Relaxed structures from a DFT study of these cases:
- a Si vacancy with added 2 H near the interface of Si3N4 on Si(001)
- a Si vacancy near the interface of Si3N4 on Si(001)

They can include metastable forms and reference structures, such as a clean host or a free molecule. Learned potentials proposed many of the starting structures, and made any amorphous part.

A periodic cell (H18N72Si162), relaxed in r2SCAN:
252
Lattice="11.5491 0 0 0 11.5491 0 0.5542 0.4135 28.1478" pbc="T T T"
N 6.857 3.542 0.012
Si 6.562 8.96 0.047
N 11.396 5.044 0.081
N 6.556 10.647 0.122
H 0.105 6.006 0.265
N 4.033 3.945 0.45
N 4.154 0.235 0.574
Si 9.714 0.463 0.789
Si 9.921 4.574 0.977
Si 9.717 8.47 0.964
Si 2.477 3.472 1.136
Si 5.636 3.808 1.199
Si 2.545 11.528 1.238
Si 2.816 7.739 1.316
Si 5.645 11.426 1.411
Si 5.209 7.846 1.543
Si 9.969 2.381 2.203
Si 2.127 5.676 2.327
Si 9.77 6.403 2.37
Si 5.883 5.816 2.493
Si 9.632 10.211 2.471
Si 5.992 1.932 2.563
Si 2.165 9.646 2.573
Si 2.269 1.82 2.696
Si 5.718 9.688 2.927
Si 8.037 2.178 3.704
Si 0.191 6.069 3.683
Si 0.203 2.166 3.771
Si 7.87 6.059 3.753
Si 0.099 9.893 3.759
Si 3.967 5.781 3.873
Si 7.83 9.857 3.945
Si 4.149 1.944 4.043
Si 3.842 9.743 4.217
Si 0.19 4.126 5.092
Si 7.934 4.093 5.097
Si 0.173 7.929 5.127
Si 0.17 0.244 5.171
Si 7.896 0.289 5.202
Si 7.856 7.888 5.225
Si 4.052 3.94 5.288
Si 3.954 7.704 5.307
Si 4.009 0.137 5.48
Si 2.068 4.044 6.546
Si 6.029 4.045 6.542
Si 9.835 4.082 6.491
Si 9.815 7.849 6.532
Si 9.814 0.21 6.569
Si 2.025 7.849 6.6
Si 5.938 7.842 6.584
Si 2.014 0.217 6.667
Si 6.021 0.203 6.664
Si 9.821 2.184 7.89
Si 5.983 5.938 7.949
Si 9.823 5.947 7.94
Si 2.07 9.778 7.943
Si 5.983 9.768 7.942
Si 9.814 9.785 7.878
Si 2.046 2.167 7.966
Si 5.989 2.163 7.961
Si 2.064 5.936 7.952
Si 4.018 2.169 9.27
Si 7.925 2.186 9.294
Si 11.692 2.181 9.325
Si 7.895 5.95 9.318
Si 11.73 5.929 9.342
Si 4.024 5.961 9.272
Si 4.027 9.786 9.263
Si 7.919 9.753 9.273
Si 11.698 9.752 9.289
Si 7.934 0.195 10.526
Si 11.696 0.181 10.55
Si 4.026 0.193 10.552
Si 4.015 4.073 10.671
Si 7.87 4.069 10.745
Si 4.031 7.867 10.658
Si 7.91 7.861 10.69
Si 11.732 7.85 10.701
Si 11.757 4.059 10.768
Si 6.005 0.221 11.824
Si 2.07 0.206 11.862
Si 9.81 11.677 11.929
Si 5.961 7.862 12.022
Si 2.171 4.104 12.134
Si 5.887 4.096 12.091
Si 9.815 4.074 12.089
Si 9.819 7.78 12.085
Si 2.121 7.865 12.058
Si 5.979 9.899 13.21
Si 2.17 2.049 13.308
Si 9.821 2.05 13.254
Si 5.861 2.05 13.286
Si 9.851 9.766 13.319
Si 2.137 9.894 13.269
Si 5.839 6.015 13.509
Si 9.819 5.913 13.598
Si 2.204 6.029 13.565
Si 7.845 2.013 14.497
Si 4.086 10.466 14.484
Si 11.756 2.039 14.57
Si 7.886 9.678 14.598
Si 4.026 1.433 14.678
Si 11.782 9.806 14.672
Si 7.774 5.816 14.867
Si 11.814 5.96 14.961
Si 4.046 6.212 15.069
Si 4.129 8.554 15.845
Si 8.037 11.662 15.814
Si 11.823 11.745 15.989
Si 7.77 3.697 16.078
Si 11.707 3.815 16.077
Si 7.82 7.825 16.096
Si 0.335 8.023 16.224
Si 3.791 2.178 16.965
H 9.608 9.806 17.124
Si 9.836 0.687 17.29
Si 9.761 3.166 17.26
Si 9.771 8.318 17.281
Si 5.927 8.459 17.353
Si 2.413 8.762 17.375
Si 2.103 0.379 17.563
Si 6.67 11.532 17.635
Si 6.164 2.922 17.696
Si 1.662 3.154 17.794
N 6.199 10.021 18.19
N 2.175 10.319 18.293
N 2.794 7.456 18.487
N 6.598 1.345 18.624
N 1.3 1.572 18.609
N 5.635 7.32 18.633
H 6.391 6.653 18.752
N 9.763 3.964 18.877
N 6.606 4.164 18.919
H 11.607 7.197 18.855
N 1.3 4.458 18.951
H 6.214 9.897 19.203
Si 4.173 6.781 19.331
N 3.993 5.045 19.394
N 11.135 9.913 19.446
Si 1.382 7.35 19.484
Si 9.915 11.165 19.465
Si 9.817 8.724 19.595
Si 8.193 4.019 19.692
Si 11.288 4.223 19.776
Si 1.254 10.169 19.8
Si 5.318 4.206 20.144
N 8.732 10.071 20.112
Si 0.619 1.329 20.195
Si 2.453 4.868 20.231
Si 6.493 1.622 20.35
N 10.534 0.805 20.47
N 1.661 8.734 20.515
H 9.906 1.561 20.728
N 5.091 2.596 20.664
N 7.827 2.624 20.724
N 0.414 2.917 20.716
N 1.761 6.333 20.758
H 3.982 10.228 20.9
N 1.534 11.523 20.878
N 9.278 7.767 20.965
N 8.358 5.068 21.072
N 4.179 7.141 21.137
N 10.931 5.101 21.263
H 6.034 8.469 21.299
H 6.513 5.681 21.537
Si 2.598 7.712 21.495
N 6.013 0.521 21.591
N 5.753 5.015 21.618
Si 8.33 9.209 21.58
Si 9.573 6.169 21.665
N 6.596 9.211 21.719
N 3.068 4.348 21.786
N 3.973 10.391 21.908
Si 11.225 3.548 22.091
Si 8.268 3.648 22.05
Si 4.858 1.757 22.174
Si 4.284 5.667 22.177
Si 5.683 10.538 22.34
Si 2.627 11.46 22.261
N 3.148 1.559 22.385
N 9.76 2.865 22.448
H 11.59 8.773 22.468
Si 2.485 3.1 22.838
H 11.016 11.574 22.801
N 11.3 7.977 23.026
N 2.415 8.07 23.087
N 0.805 3.054 23.238
N 8.957 9.551 23.21
N 9.274 6.431 23.404
N 5.427 2.025 23.818
N 7.941 3.838 23.755
Si 9.812 8.099 23.814
N 2.093 10.826 23.829
N 10.887 11.532 23.813
N 8.21 0.958 23.86
Si 9.071 2.441 23.944
N 4.227 5.936 23.884
Si 1.099 7.424 23.902
N 6.043 10.807 24.036
N 1.355 5.781 24.065
Si 9.222 11.091 24.171
H 4.433 7.905 24.258
Si 2.663 9.229 24.311
Si 6.576 0.875 24.449
N 3.083 3.531 24.364
H 0.602 5.274 24.526
Si 8.386 5.357 24.494
Si 2.826 5.204 24.726
N 4.296 8.813 24.694
Si 0.792 11.537 24.78
Si 11.96 2.74 24.855
N 7.035 6.328 24.889
Si 5.494 5.646 25.007
N 10.252 2.514 25.106
Si 4.461 2.799 25.068
N 1.395 8.416 25.306
Si 5.544 9.758 25.318
N 1.282 1.486 25.536
N 10.089 8.403 25.539
N 5.235 4.146 25.782
N 8.801 10.842 25.846
N 11.937 4.093 25.901
N 9.122 4.924 26.018
N 11.888 10.704 26.147
N 6.568 1.012 26.191
N 3.918 1.735 26.312
Si 10.298 3.747 26.263
N 6.971 8.848 26.291
Si 11.662 9.027 26.254
Si 8.815 9.231 26.348
N 2.807 5.344 26.467
Si 6.752 7.087 26.45
N 4.729 10.579 26.537
N 5.176 6.528 26.556
Si 2.3 1.721 26.94
Si 5.028 0.638 27.003
H 4.016 10.048 27.02
Si 7.999 11.945 27.028
Si 4.432 5.07 27.058
Si 1.412 4.586 27.152
H 10.249 3.284 27.647
Si 8.579 5.104 27.687
N 7.771 6.595 27.697
Si 11.998 11.07 27.824
N 9.037 1.335 27.889
N 2.052 3.192 27.93
H 2.992 8.342 28.033
N 11.607 9.236 28.022
N 2.035 11.887 27.994
H 7.753 2.989 28.105
H 8.364 7.327 28.078
N 8.843 9.007 28.057

A periodic cell (H18N72Si162, charge -4), relaxed in r2SCAN:
252
Lattice="11.5491 0 0 0 11.5491 0 0.5542 0.4135 28.1478" pbc="T T T"
N 6.854 3.542 0.015
Si 6.566 8.953 0.047
N 11.393 5.035 0.065
N 6.557 10.641 0.114
H 0.144 5.972 0.304
N 4.035 3.939 0.447
N 4.157 0.224 0.561
Si 9.711 0.463 0.796
Si 9.922 4.569 0.979
Si 9.719 8.47 0.969
Si 2.476 3.474 1.139
Si 5.636 3.81 1.21
Si 2.547 11.529 1.237
Si 2.818 7.745 1.331
Si 5.646 11.424 1.411
Si 5.211 7.843 1.547
Si 9.967 2.382 2.216
Si 2.131 5.683 2.348
Si 9.773 6.403 2.373
Si 5.887 5.816 2.509
Si 9.634 10.218 2.473
Si 5.987 1.934 2.575
Si 2.164 9.655 2.581
Si 2.266 1.822 2.698
Si 5.719 9.691 2.928
Si 8.03 2.188 3.721
Si 0.188 6.073 3.702
Si 0.202 2.17 3.788
Si 7.875 6.067 3.77
Si 0.099 9.902 3.772
Si 3.969 5.795 3.894
Si 7.828 9.87 3.947
Si 4.14 1.955 4.056
Si 3.845 9.75 4.226
Si 0.189 4.131 5.118
Si 7.935 4.103 5.127
Si 0.173 7.942 5.15
Si 0.167 0.249 5.199
Si 7.894 0.295 5.223
Si 7.858 7.908 5.242
Si 4.048 3.952 5.315
Si 3.952 7.721 5.339
Si 4.006 0.145 5.496
Si 9.837 4.095 6.531
Si 9.807 0.219 6.601
Si 2.065 4.054 6.585
Si 6.025 4.059 6.577
Si 2.019 7.863 6.635
Si 5.942 7.861 6.615
Si 9.812 7.88 6.555
Si 2.014 0.224 6.698
Si 6.015 0.215 6.691
Si 9.817 2.189 7.93
Si 9.813 9.803 7.925
Si 2.047 2.175 8.004
Si 5.979 2.173 7.996
Si 2.056 5.954 7.989
Si 5.976 5.958 7.983
Si 9.816 5.984 7.957
Si 2.069 9.791 7.988
Si 5.981 9.785 7.984
Si 4.014 2.181 9.322
Si 7.917 2.188 9.335
Si 4.014 5.978 9.315
Si 4.024 9.812 9.319
Si 7.914 9.776 9.325
Si 11.702 9.794 9.347
Si 11.69 2.187 9.369
Si 7.892 5.968 9.35
Si 11.711 5.962 9.372
Si 4.027 0.213 10.623
Si 7.908 0.206 10.599
Si 11.734 0.211 10.646
Si 4.003 4.094 10.716
Si 4.022 7.887 10.713
Si 7.878 7.874 10.743
Si 7.857 4.086 10.773
Si 11.738 4.088 10.787
Si 11.735 7.881 10.752
Si 5.988 0.322 11.92
Si 2.103 0.344 11.986
Si 9.808 11.719 11.98
Si 5.893 4.046 12.114
Si 9.801 4.052 12.123
Si 9.803 7.798 12.118
Si 2.123 7.919 12.137
Si 5.929 7.895 12.115
Si 2.128 4.074 12.151
Si 9.803 9.783 13.347
Si 2.127 9.978 13.339
Si 5.954 9.969 13.282
Si 5.606 2.095 13.419
Si 9.803 2.06 13.36
Si 2.436 2.155 13.485
Si 5.847 5.972 13.527
Si 9.808 5.914 13.61
Si 2.182 6.01 13.565
Si 0.302 2.035 14.524
Si 7.729 2.002 14.46
Si 4.065 10.412 14.643
Si 7.859 9.763 14.663
Si 11.734 9.807 14.692
Si 7.776 5.822 14.9
Si 11.806 5.91 14.973
Si 4.029 6.081 15.09
Si 4.125 8.444 15.863
Si 7.824 11.731 15.923
Si 11.681 11.749 15.99
Si 7.813 3.69 16.057
Si 11.777 3.755 16.096
Si 7.759 7.859 16.106
Si 11.86 7.979 16.211
Si 4.031 0.652 16.315
Si 3.969 3.081 16.506
Si 9.7 0.685 17.243
Si 9.797 3.152 17.22
H 9.61 9.78 17.159
Si 9.74 8.283 17.261
Si 5.888 8.522 17.421
Si 2.383 8.682 17.366
Si 1.991 11.755 17.438
Si 6.033 11.643 17.452
Si 6.137 3.073 17.649
Si 1.844 3.165 17.762
N 6.094 10.068 18.235
N 2.1 10.207 18.291
N 6.434 1.439 18.535
N 1.488 1.534 18.546
N 2.777 7.422 18.529
H 6.305 6.533 18.588
N 5.656 7.314 18.672
N 9.801 3.967 18.86
N 6.651 4.267 18.931
H 11.586 7.148 18.886
H 6.876 10.015 18.898
N 1.351 4.445 18.952
N 4.026 5.072 19.435
Si 4.185 6.798 19.355
Si 9.895 11.145 19.376
Si 1.363 7.308 19.508
N 11.107 9.877 19.456
Si 9.81 8.689 19.571
Si 8.228 4.031 19.654
Si 11.33 4.199 19.735
Si 1.222 10.115 19.792
Si 0.689 1.3 20.086
Si 5.375 4.251 20.148
N 8.713 10.038 20.085
Si 6.464 1.641 20.241
Si 2.48 4.86 20.231
N 10.583 0.792 20.349
H 9.967 1.584 20.503
N 1.608 8.695 20.557
N 7.836 2.61 20.661
N 5.121 2.657 20.695
N 0.448 2.872 20.67
N 1.759 6.303 20.791
H 3.998 10.204 20.878
N 1.544 11.486 20.854
N 9.309 7.75 20.983
H 6.133 8.656 21.027
N 8.391 5.045 21.072
N 4.169 7.153 21.162
N 10.957 5.055 21.254
N 6.014 0.536 21.544
Si 2.584 7.69 21.504
N 5.787 5.054 21.645
H 6.511 5.756 21.553
Si 8.352 9.2 21.567
Si 9.6 6.135 21.654
N 6.623 9.189 21.746
N 3.087 4.348 21.801
N 3.99 10.378 21.886
Si 11.241 3.489 22.04
Si 8.287 3.605 22
Si 4.887 1.77 22.145
Si 4.294 5.676 22.171
Si 2.643 11.449 22.218
Si 5.705 10.548 22.291
N 3.171 1.548 22.368
N 9.776 2.811 22.416
H 11.598 8.69 22.388
Si 2.502 3.086 22.819
H 11.026 11.567 22.788
N 11.317 7.973 23.047
N 2.424 8.059 23.1
N 0.817 3.034 23.215
N 8.967 9.538 23.213
N 9.292 6.41 23.405
N 7.969 3.812 23.724
N 5.439 2.018 23.813
Si 9.82 8.083 23.805
N 2.108 10.822 23.814
N 10.897 11.52 23.801
N 8.223 0.941 23.857
Si 9.09 2.422 23.913
N 4.227 5.927 23.889
Si 1.111 7.421 23.915
N 6.055 10.803 24.006
N 1.361 5.778 24.076
H 4.447 7.913 24.224
Si 9.232 11.075 24.161
Si 2.674 9.229 24.302
Si 6.585 0.867 24.431
N 3.082 3.513 24.362
H 0.598 5.26 24.5
Si 8.395 5.329 24.47
Si 2.832 5.189 24.718
N 4.306 8.804 24.692
Si 11.974 2.732 24.832
Si 0.805 11.528 24.764
N 7.043 6.3 24.879
Si 5.497 5.63 24.997
N 10.267 2.5 25.084
Si 4.467 2.785 25.055
N 1.41 8.417 25.318
Si 5.559 9.756 25.286
N 1.291 1.478 25.525
N 10.099 8.391 25.538
N 5.239 4.131 25.777
N 8.812 10.83 25.842
N 11.943 4.077 25.892
N 9.119 4.891 26.007
N 11.895 10.705 26.138
N 6.577 0.999 26.178
Si 10.304 3.723 26.249
N 3.927 1.722 26.303
N 6.982 8.835 26.271
Si 11.668 9.027 26.251
Si 8.821 9.218 26.342
Si 6.764 7.073 26.433
N 2.814 5.332 26.462
N 4.746 10.569 26.516
N 5.19 6.513 26.551
Si 2.307 1.714 26.93
Si 5.038 0.626 26.993
H 4.042 10.029 27.001
Si 8.006 11.934 27.021
Si 1.417 4.574 27.143
Si 4.439 5.058 27.054
H 10.262 3.267 27.635
Si 8.587 5.09 27.678
N 7.789 6.586 27.676
Si 11.997 11.075 27.818
N 9.041 1.329 27.879
N 2.061 3.182 27.919
H 2.988 8.346 28.046
N 11.603 9.242 28.017
N 2.041 11.882 27.984
H 7.745 2.987 28.112
H 8.372 7.319 28.07
N 8.845 9.002 28.051

A periodic cell (H18N72Si162, charge -3, net moment 1 μB), relaxed in r2SCAN:
252
Lattice="11.5491 0 0 0 11.5491 0 0.5542 0.4135 28.1478" pbc="T T T"
N 6.852 3.539 0.018
N 11.393 5.032 0.066
Si 6.57 8.953 0.061
N 6.555 10.641 0.115
H 0.146 5.967 0.315
N 4.037 3.938 0.451
N 4.158 0.22 0.56
Si 9.712 0.461 0.806
Si 9.924 4.563 0.986
Si 9.725 8.466 0.976
Si 2.477 3.474 1.149
Si 5.638 3.808 1.22
Si 2.548 11.527 1.242
Si 2.82 7.74 1.341
Si 5.645 11.423 1.416
Si 5.213 7.837 1.556
Si 9.968 2.376 2.23
Si 2.132 5.679 2.359
Si 9.775 6.397 2.38
Si 5.889 5.811 2.522
Si 9.637 10.213 2.482
Si 5.987 1.929 2.586
Si 2.164 9.651 2.587
Si 2.264 1.816 2.705
Si 5.721 9.687 2.934
Si 8.032 2.174 3.736
Si 0.186 6.059 3.715
Si 0.2 2.155 3.802
Si 7.88 6.056 3.782
Si 0.101 9.891 3.782
Si 3.969 5.786 3.905
Si 7.832 9.858 3.957
Si 4.138 1.945 4.064
Si 3.844 9.74 4.232
Si 0.187 4.117 5.132
Si 7.936 4.09 5.14
Si 0.165 0.231 5.217
Si 7.898 0.279 5.241
Si 0.173 7.931 5.161
Si 4.047 3.94 5.325
Si 3.949 7.711 5.349
Si 7.86 7.896 5.256
Si 4.005 0.132 5.506
Si 9.836 4.075 6.548
Si 9.809 0.195 6.629
Si 2.063 4.035 6.596
Si 6.023 4.044 6.588
Si 2.017 7.846 6.647
Si 5.939 7.846 6.624
Si 9.814 7.867 6.574
Si 2.015 0.204 6.713
Si 6.013 0.198 6.704
Si 9.816 2.17 7.95
Si 2.048 2.156 8.016
Si 5.977 2.158 8.007
Si 2.055 5.935 8
Si 5.972 5.942 7.992
Si 9.817 5.968 7.974
Si 2.065 9.77 8.005
Si 5.975 9.765 7.998
Si 9.808 9.778 7.969
Si 4.012 2.159 9.333
Si 7.911 2.171 9.349
Si 4.011 5.951 9.325
Si 4.019 9.784 9.334
Si 11.694 2.166 9.385
Si 11.714 5.935 9.389
Si 7.889 5.954 9.357
Si 7.892 9.756 9.361
Si 11.71 9.767 9.384
Si 4.021 0.186 10.63
Si 7.89 0.196 10.625
Si 11.732 0.194 10.669
Si 4.003 4.074 10.73
Si 4.016 7.851 10.729
Si 7.86 4.076 10.776
Si 11.744 4.064 10.808
Si 7.864 7.838 10.776
Si 11.736 7.839 10.784
Si 5.961 0.306 11.945
Si 2.112 0.307 12.005
Si 9.798 11.715 11.992
Si 5.899 3.997 12.119
Si 9.798 4.039 12.128
Si 9.797 7.792 12.142
Si 2.138 3.997 12.179
Si 2.132 7.867 12.17
Si 5.905 7.854 12.152
Si 2.118 9.929 13.348
Si 5.947 9.935 13.286
Si 5.541 2.083 13.446
Si 9.786 2.058 13.37
Si 9.798 9.784 13.363
Si 2.492 2.084 13.532
Si 2.148 5.93 13.608
Si 5.864 5.9 13.57
Si 9.798 5.902 13.614
Si 7.693 1.999 14.434
Si 0.307 2.013 14.493
Si 4.057 10.303 14.636
Si 7.851 9.771 14.67
Si 11.729 9.818 14.707
Si 7.79 5.825 14.934
Si 11.773 5.911 15.002
Si 4.016 6.062 15.146
Si 4.127 8.388 15.93
Si 7.798 11.748 15.921
Si 7.808 3.679 16.037
Si 11.7 11.768 16.007
Si 4.041 0.66 16.127
Si 11.738 3.736 16.06
Si 7.76 7.874 16.122
Si 11.84 7.993 16.223
Si 9.688 0.669 17.233
Si 9.78 3.126 17.234
H 9.596 9.798 17.169
Si 9.731 8.303 17.281
Si 3.977 4.188 17.37
Si 5.907 8.556 17.446
Si 2.356 8.713 17.37
Si 5.959 11.679 17.392
Si 2.07 11.802 17.391
Si 6.157 3.14 17.659
Si 1.767 3.26 17.758
N 6.088 10.116 18.229
N 2.116 10.247 18.276
N 6.327 1.506 18.495
N 1.594 1.618 18.523
N 2.761 7.427 18.52
H 6.366 6.624 18.728
N 5.649 7.344 18.695
N 9.793 3.974 18.864
N 6.681 4.31 18.948
N 1.278 4.523 18.94
H 11.562 7.176 18.885
H 6.892 10.092 18.868
N 4.001 5.036 19.276
Si 4.169 6.841 19.347
N 11.121 9.886 19.449
Si 9.916 11.158 19.364
Si 1.34 7.335 19.501
Si 9.817 8.705 19.589
Si 8.239 4.046 19.671
Si 11.293 4.23 19.75
Si 1.235 10.145 19.774
Si 0.752 1.347 20.053
Si 5.4 4.254 20.146
N 8.74 10.066 20.11
Si 6.442 1.655 20.217
Si 2.409 4.878 20.234
N 10.642 0.844 20.262
H 10.021 1.634 20.4
N 1.619 8.721 20.537
N 7.831 2.608 20.643
N 5.115 2.681 20.695
N 0.488 2.914 20.662
N 1.727 6.326 20.788
N 1.57 11.518 20.825
H 4.017 10.258 20.852
N 9.302 7.755 20.987
H 6.172 8.727 20.954
N 8.39 5.041 21.094
N 4.132 7.117 21.127
N 10.944 5.061 21.271
N 6.006 0.546 21.517
H 6.499 5.792 21.518
Si 2.563 7.709 21.499
N 5.761 5.102 21.598
Si 8.363 9.214 21.583
Si 9.592 6.146 21.676
N 6.631 9.203 21.732
N 3.095 4.365 21.758
N 3.995 10.384 21.867
Si 11.248 3.487 22.042
Si 8.304 3.584 22
Si 4.896 1.776 22.147
Si 4.279 5.687 22.179
Si 2.652 11.459 22.209
Si 5.709 10.557 22.284
N 3.179 1.562 22.351
N 9.789 2.782 22.399
H 11.596 8.739 22.445
Si 2.51 3.095 22.803
H 11.031 11.568 22.791
N 11.318 7.97 23.044
N 2.43 8.065 23.094
N 0.831 3.043 23.209
N 8.972 9.535 23.225
N 9.299 6.411 23.419
N 7.987 3.803 23.715
N 5.449 2.02 23.807
Si 9.826 8.082 23.822
N 2.112 10.828 23.798
N 10.904 11.518 23.802
N 8.23 0.936 23.854
Si 9.107 2.41 23.91
N 4.232 5.932 23.884
Si 1.117 7.426 23.917
N 6.061 10.807 23.995
N 1.371 5.781 24.067
H 4.455 7.917 24.216
Si 9.239 11.073 24.172
N 3.102 3.525 24.335
Si 2.682 9.238 24.3
Si 6.595 0.867 24.435
H 0.61 5.266 24.502
Si 8.4 5.321 24.478
Si 2.836 5.192 24.724
N 4.316 8.811 24.676
Si 11.989 2.738 24.831
Si 0.814 11.533 24.764
N 7.048 6.294 24.875
Si 5.501 5.634 25.002
N 10.283 2.503 25.075
Si 4.474 2.786 25.052
N 1.417 8.425 25.312
Si 5.57 9.758 25.283
N 1.307 1.483 25.517
N 10.107 8.395 25.546
N 5.24 4.134 25.773
N 8.818 10.831 25.848
N 11.953 4.084 25.886
N 9.12 4.879 26.01
N 11.907 10.709 26.138
N 6.582 0.999 26.177
N 3.932 1.725 26.297
Si 10.314 3.719 26.251
N 6.987 8.835 26.264
Si 11.676 9.032 26.257
Si 6.77 7.076 26.433
Si 8.824 9.219 26.351
N 2.819 5.33 26.462
N 5.193 6.514 26.547
N 4.746 10.573 26.503
Si 2.314 1.715 26.934
Si 5.041 0.626 26.994
H 4.058 10.025 27.003
Si 8.009 11.935 27.029
Si 1.42 4.574 27.149
Si 4.445 5.057 27.059
H 10.284 3.255 27.634
Si 8.589 5.084 27.684
N 7.797 6.584 27.669
Si 12.001 11.078 27.823
N 9.046 1.33 27.882
N 2.066 3.182 27.919
N 11.606 9.245 28.018
N 2.046 11.884 27.983
H 7.745 2.984 28.119
H 8.374 7.315 28.075
H 2.994 8.34 28.054
N 8.848 9.001 28.058
